Relaxed surfaces of ZnBe6Cu6 (I4/mmm)

Miller indices refer to the conventional cell with roughly a = 2.7 Å, c = 35.8 Å. A slab's termination, or an adsorbate's site, needn't be the most stable one. Unless it was free, the lattice is the bulk crystal's, which may come from another functional.

A (001) slab (6 Be, 6 Cu and 1 Zn atoms), relaxed in r2SCAN with the first 6 atoms held:
13
Lattice="2.6712 0 0 0 2.6712 0 0 0 30.3886" pbc="T T F"
Cu 1.336 1.336 11.484
Be 0 0 12.818
Cu 1.336 1.336 14.171
Be 0 0 15.465
Be 1.336 1.336 16.671
Cu 0 0 17.964
Zn 0 0 7.099
Cu 1.336 1.336 8.801
Be 0 0 10.155
Be 1.336 1.336 19.319
Cu 0 0 20.62
Be 1.336 1.336 22.001
Cu 0 0 23.281

A (001) slab (12 Be, 12 Cu and 2 Zn atoms), relaxed in r2SCAN:
26
Lattice="2.6712 0 0 0 5.3425 0 0 0 32.1355" pbc="T T F"
Zn 0 0 7.222
Cu 1.336 1.391 8.803
Cu 1.336 3.95 8.805
Be 0 2.67 10.171
Be 0 5.341 10.153
Cu 1.336 1.328 11.492
Cu 1.336 4.012 11.492
Be 0 0 12.806
Be 0 2.669 12.801
Cu 1.336 1.338 14.172
Cu 1.336 4.002 14.17
Be 0 2.671 15.47
Be 0 5.341 15.466
Be 1.336 1.337 16.669
Be 1.336 4.007 16.666
Cu 0 2.676 17.965
Cu 0 5.34 17.963
Be 1.336 1.335 19.329
Be 1.336 4.009 19.334
Cu 0 0.007 20.643
Cu 0 2.666 20.643
Be 1.336 1.337 21.982
Be 1.336 4.008 21.965
Cu 0 2.728 23.33
Cu 0 5.287 23.332
Zn 1.336 1.335 24.914

A (110) slab (36 Be, 36 Cu and 6 Zn atoms), relaxed in r2SCAN:
78
Lattice="3.7777 0 0 -1.8889 17.9955 0 0 0 23.5843" pbc="T T F"
Zn 0 0 7.013
Cu 1.889 1.784 7.13
Be 0 3.135 7.125
Cu 1.889 4.434 7.107
Be 0 5.751 7.114
Cu 1.889 7.109 7.106
Be 0 8.412 7.085
Be 1.889 9.584 7.085
Cu 0 10.886 7.106
Be 1.889 12.245 7.114
Cu 0 13.561 7.107
Be 1.889 14.861 7.125
Cu 0 16.211 7.13
Zn 1.889 0 8.916
Be 1.889 3.107 8.945
Be 1.889 5.755 8.941
Be 0 12.24 8.941
Be 0 14.889 8.945
Cu 0 1.749 8.969
Cu 0 4.433 9.004
Cu 0 7.11 8.98
Be 1.889 8.398 8.966
Be 0 9.598 8.966
Cu 1.889 10.886 8.98
Cu 1.889 13.563 9.004
Cu 1.889 16.247 8.969
Zn 0 0 10.842
Cu 1.889 1.735 10.83
Cu 1.889 4.41 10.837
Cu 1.889 7.1 10.834
Cu 0 10.895 10.834
Cu 0 13.586 10.837
Cu 0 16.26 10.83
Be 0 3.082 10.867
Be 0 5.759 10.873
Be 0 8.388 10.867
Be 1.889 9.608 10.867
Be 1.889 12.237 10.873
Be 1.889 14.913 10.867
Zn 1.889 0 12.742
Be 1.889 3.082 12.717
Cu 0 4.41 12.748
Be 1.889 5.759 12.711
Be 1.889 8.388 12.718
Be 0 9.608 12.718
Be 0 12.237 12.711
Cu 1.889 13.586 12.748
Be 0 14.913 12.717
Cu 0 1.735 12.754
Cu 0 7.1 12.75
Cu 1.889 10.895 12.75
Cu 1.889 16.26 12.754
Cu 1.889 1.749 14.615
Be 0 3.107 14.639
Cu 1.889 4.433 14.58
Be 0 5.755 14.644
Cu 1.889 7.11 14.604
Be 0 8.398 14.618
Be 1.889 9.598 14.618
Cu 0 10.886 14.604
Be 1.889 12.24 14.644
Cu 0 13.563 14.58
Be 1.889 14.889 14.639
Cu 0 16.247 14.615
Zn 0 0 14.668
Cu 0 1.784 16.454
Be 1.889 3.135 16.459
Cu 0 4.434 16.477
Be 1.889 5.751 16.47
Cu 0 7.109 16.478
Be 1.889 8.412 16.499
Be 0 9.584 16.499
Cu 1.889 10.886 16.478
Be 0 12.245 16.47
Cu 1.889 13.561 16.477
Be 0 14.861 16.459
Cu 1.889 16.211 16.454
Zn 1.889 0 16.572

A (1 0 13) slab (36 Be, 36 Cu and 6 Zn atoms), relaxed in r2SCAN:
78
Lattice="2.6712 0 0 -1.3356 25.0063 0 0 0 24.2552" pbc="T T F"
Cu 0 11.755 7.129
Be 1.336 6.079 7.246
Cu 0 7.972 7.175
Be 1.336 9.863 7.153
Zn 1.336 13.937 7.161
Cu 0 4.183 7.296
Be 0 0.478 7.45
Be 1.336 2.292 7.352
Cu 0 16.069 7.544
Cu 0 19.859 7.526
Be 1.336 21.741 7.507
Cu 0 23.631 7.493
Be 1.336 17.961 7.558
Be 1.336 7.977 8.989
Cu 0 9.876 9.035
Be 1.336 4.199 9.122
Cu 0 6.099 9.129
Be 1.336 0.444 9.224
Cu 0 2.303 9.204
Zn 1.336 12.057 9.241
Be 1.336 19.874 9.348
Be 1.336 23.654 9.301
Be 1.336 16.105 9.403
Cu 0 17.988 9.427
Cu 0 21.786 9.403
Cu 0 14.212 9.452
Cu 0 8.002 10.889
Cu 0 4.229 11.018
Be 1.336 6.11 10.992
Cu 0 0.431 11.08
Be 1.336 2.337 11.092
Be 0 23.576 11.112
Zn 1.336 10.185 11.195
Be 1.336 21.781 11.244
Cu 0 16.118 11.287
Be 1.336 18.003 11.291
Cu 0 19.922 11.264
Cu 0 12.359 11.396
Be 1.336 14.242 11.352
Be 1.336 4.24 12.903
Cu 0 6.123 12.859
Be 1.336 0.479 12.964
Cu 0 2.364 12.969
Be 0 21.707 13.011
Cu 1.336 23.566 12.991
Zn 1.336 8.297 13.061
Be 1.336 19.912 13.143
Cu 0 14.252 13.237
Be 1.336 16.144 13.163
Cu 0 18.05 13.175
Be 1.336 12.371 13.264
Cu 0 10.48 13.366
Cu 0 0.494 14.828
Cu 0 4.27 14.804
Be 1.336 2.376 14.852
Cu 1.336 21.702 14.852
Be 0 23.614 14.908
Zn 1.336 6.424 15.014
Be 1.336 18.037 15.032
Be 0 19.833 14.954
Cu 0 12.382 15.127
Be 1.336 14.282 15.133
Cu 0 16.178 15.051
Cu 0 8.605 15.22
Be 1.336 10.504 15.266
Be 1.336 0.521 16.697
Cu 0 2.413 16.711
Be 0 21.747 16.748
Cu 1.336 23.629 16.73
Be 0 18.003 16.806
Cu 1.336 19.857 16.762
Be 1.336 16.189 16.904
Be 1.336 12.403 17.009
Cu 0 14.299 16.96
Zn 1.336 4.545 17.095
Cu 0 6.726 17.126
Be 1.336 8.619 17.102
Cu 0 10.51 17.08

A (112) slab (36 Be, 36 Cu and 6 Zn atoms), relaxed in r2SCAN with the first 29 atoms held:
78
Lattice="3.7777 0 0 0 18.0944 0 0 0 25.2288" pbc="T T F"
Be 0 14.622 10.504
Cu 1.889 15.963 10.645
Zn 0 17.7 10.827
Cu 1.889 1.343 11.009
Be 0 2.683 11.15
Cu 1.889 3.995 11.288
Be 0 5.322 11.427
Cu 1.889 6.668 11.568
Be 0 7.955 11.703
Be 1.889 9.154 11.829
Cu 0 10.44 11.964
Be 1.889 11.786 12.106
Cu 0 13.113 12.245
Be 1.889 14.425 12.383
Cu 0 15.765 12.523
Zn 1.889 17.503 12.706
Cu 0 1.146 12.888
Be 1.889 2.486 13.029
Cu 0 3.798 13.166
Be 1.889 5.125 13.306
Cu 0 6.471 13.447
Be 1.889 7.758 13.582
Be 0 8.957 13.708
Cu 1.889 10.243 13.843
Be 0 11.589 13.984
Cu 1.889 12.916 14.123
Be 0 14.228 14.261
Cu 1.889 15.568 14.402
Zn 0 17.306 14.584
Zn 0 0.184 7.161
Cu 1.889 1.824 7.371
Be 0 3.145 7.452
Cu 1.889 4.426 7.572
Be 0 5.726 7.708
Cu 1.889 7.073 7.844
Be 0 8.371 7.968
Be 1.889 9.539 8.092
Cu 0 10.829 8.236
Be 1.889 12.164 8.39
Cu 0 13.476 8.519
Be 1.889 14.777 8.657
Cu 0 16.079 8.754
Zn 1.889 17.752 8.819
Cu 0 1.555 9.2
Be 1.889 2.924 9.288
Cu 0 4.223 9.447
Be 1.889 5.538 9.537
Cu 0 6.877 9.706
Be 1.889 8.153 9.828
Be 0 9.361 9.958
Cu 1.889 10.636 10.107
Be 0 11.975 10.211
Cu 1.889 13.298 10.395
Cu 1.889 0.936 14.762
Be 0 2.303 14.901
Cu 1.889 3.62 15.02
Be 0 4.931 15.191
Cu 1.889 6.278 15.307
Be 0 7.554 15.452
Be 1.889 8.754 15.585
Cu 0 10.032 15.706
Be 1.889 11.369 15.859
Cu 0 12.683 15.945
Be 1.889 14.006 16.087
Cu 0 15.457 16.337
Cu 0 0.824 16.586
Zn 1.889 17.18 16.593
Be 1.889 2.137 16.742
Cu 0 3.431 16.887
Be 1.889 4.746 17.034
Cu 0 6.079 17.163
Be 1.889 7.365 17.328
Be 0 8.54 17.447
Cu 1.889 9.831 17.566
Be 0 11.177 17.71
Cu 1.889 12.457 17.816
Be 0 13.716 17.915
Cu 1.889 15.026 17.972
